Relaxed surfaces of TiTaN2 (P4/mmm)

Miller indices refer to the conventional cell with roughly a = 3.1 Å, c = 4.3 Å. A slab's termination, or an adsorbate's site, needn't be the most stable one. Unless it was free, the lattice is the bulk crystal's, which may come from another functional.

A (110) slab with H added as an adsorbate (1 H, 16 N, 8 Ta and 8 Ti atoms), relaxed in RPBE with the first 16 atoms held:
33
Lattice="4.3484 4.3718 0 -4.3484 4.3718 0 0 0 21.4577" pbc="T T F"
N 0 2.186 6.105
N -2.174 4.372 6.078
N 2.174 4.372 6.078
N 0 6.558 6.105
Ti 0 0 6.347
Ta -2.174 2.186 6.326
Ta 2.174 2.186 6.326
Ti 0 4.372 6.347
N 0 0 8.386
N -2.174 2.186 8.386
Ti 0 2.186 8.386
N 2.174 2.186 8.386
Ta -2.174 4.372 8.386
N 0 4.372 8.386
Ta 2.174 4.372 8.386
Ti 0 6.558 8.386
N -2.174 4.372 10.538
N 0 2.186 10.581
Ti -4.293 4.372 10.586
Ti -0.056 4.372 10.586
N 2.175 4.372 10.579
N 0 6.558 10.581
Ta -2.174 2.243 10.661
Ta -2.174 6.501 10.661
Ti 0 2.188 12.644
Ta 2.175 4.372 12.629
Ti 0 6.556 12.644
Ta -2.174 4.372 12.849
N 0.012 4.372 12.826
N 4.338 4.372 12.826
N 2.174 2.201 12.886
N 2.174 6.542 12.886
H -2.175 4.372 14.655

A (110) slab with OH added as an adsorbate (1 H, 16 N, 1 O, 8 Ta and 8 Ti atoms), relaxed in RPBE with the first 16 atoms held:
34
Lattice="4.3484 4.3718 0 -4.3484 4.3718 0 0 0 21.4577" pbc="T T F"
N 0 2.186 6.105
N -2.174 4.372 6.078
N 2.174 4.372 6.078
N 0 6.558 6.105
Ti 0 0 6.347
Ta -2.174 2.186 6.326
Ta 2.174 2.186 6.326
Ti 0 4.372 6.347
N 0 0 8.386
N -2.174 2.186 8.386
Ti 0 2.186 8.386
N 2.174 2.186 8.386
Ta -2.174 4.372 8.386
N 0 4.372 8.386
Ta 2.174 4.372 8.386
Ti 0 6.558 8.386
Ti -4.319 4.373 10.523
Ti -0.03 4.372 10.524
Ta -2.175 2.24 10.568
N 0.004 2.181 10.571
N -2.175 4.385 10.613
N 2.174 4.387 10.58
N -0.005 6.553 10.571
Ta -2.175 6.523 10.757
Ti 0.068 2.193 12.617
Ta 2.175 4.281 12.626
Ti -0.067 6.564 12.617
N 2.174 6.551 12.708
N 0.014 4.38 12.768
N 4.335 4.38 12.768
Ta -2.176 4.463 12.914
N 2.175 2.208 13.054
O -2.176 4.233 14.883
H -2.178 5.009 15.463

A (110) slab with OH added as an adsorbate (1 H, 16 N, 1 O, 8 Ta and 8 Ti atoms), relaxed in RPBE with the first 16 atoms held:
34
Lattice="4.3484 4.3718 0 -4.3484 4.3718 0 0 0 21.4577" pbc="T T F"
N 0 2.186 6.105
N -2.174 4.372 6.078
N 2.174 4.372 6.078
N 0 6.558 6.105
Ti 0 0 6.347
Ta -2.174 2.186 6.326
Ta 2.174 2.186 6.326
Ti 0 4.372 6.347
N 0 0 8.386
N -2.174 2.186 8.386
Ti 0 2.186 8.386
N 2.174 2.186 8.386
Ta -2.174 4.372 8.386
N 0 4.372 8.386
Ta 2.174 4.372 8.386
Ti 0 6.558 8.386
Ti 0.005 0.035 10.545
Ti 0.006 4.336 10.543
N -0.009 2.186 10.619
Ta 2.125 2.185 10.583
N -2.163 4.372 10.578
N 2.185 4.37 10.577
N -0.007 6.557 10.567
Ta -2.146 2.185 10.734
Ta -2.181 4.309 12.641
Ta 2.172 4.433 12.641
Ti 0.074 6.557 12.602
N -2.149 6.557 12.729
N -0.006 4.388 12.778
N -0.006 8.727 12.779
Ti -0.09 2.189 13.002
N 2.151 6.557 13.025
O 0.129 2.187 14.886
H -0.642 2.176 15.474

A (210) slab (32 N, 16 Ta and 16 Ti atoms), relaxed in r2SCAN with the first 20 atoms held:
64
Lattice="4.3097 0 0 0 13.6887 0 0 0 25.851" pbc="T T F"
Ti 0 5.475 11.557
N 2.155 5.475 11.557
Ti 0 12.32 11.557
N 2.155 12.32 11.557
N 0 0.684 12.241
Ta 2.155 0.684 12.241
N 0 7.529 12.241
Ta 2.155 7.529 12.241
Ti 0 2.738 12.925
N 2.155 2.738 12.925
Ti 0 9.582 12.925
N 2.155 9.582 12.925
N 0 4.791 13.61
Ta 2.155 4.791 13.61
N 0 11.635 13.61
Ta 2.155 11.635 13.61
Ti 0 0 14.294
N 2.155 0 14.294
Ti 0 6.844 14.294
N 2.155 6.844 14.294
N 2.155 0.148 7.494
Ti 0 0.219 7.688
N 0 2.128 8.087
N 0 8.934 8.217
Ta 2.155 2.095 8.339
Ta 2.155 8.946 8.412
N 2.155 4.172 8.597
N 2.155 10.96 8.611
Ti 0 4.039 8.982
Ti 0 10.832 8.979
Ta 2.155 12.824 9.342
N 0 6.049 9.451
Ta 2.155 5.979 9.533
N 0 13.006 9.489
Ti 0 7.982 10.093
N 2.155 1.271 10.194
N 2.155 8.143 10.227
Ti 0 1.38 10.265
Ta 2.155 3.392 10.816
Ta 2.155 10.294 10.848
N 0 3.424 10.927
N 0 10.217 10.9
N 0 8.896 14.924
Ta 2.155 2.026 15.003
N 0 2.103 14.951
Ta 2.155 8.928 15.035
N 2.155 4.176 15.624
Ti 0 10.94 15.585
N 2.155 11.049 15.657
Ti 0 4.338 15.758
Ta 2.155 6.341 16.318
N 0 6.271 16.399
N 0 13.003 16.362
Ta 2.155 13.185 16.509
Ti 0 1.488 16.872
Ti 0 8.281 16.869
N 2.155 1.36 17.24
N 2.155 8.148 17.254
Ta 2.155 3.374 17.439
Ta 2.155 10.225 17.512
N 0 3.386 17.634
N 0 10.192 17.764
Ti 0 12.101 18.163
N 2.155 12.172 18.357
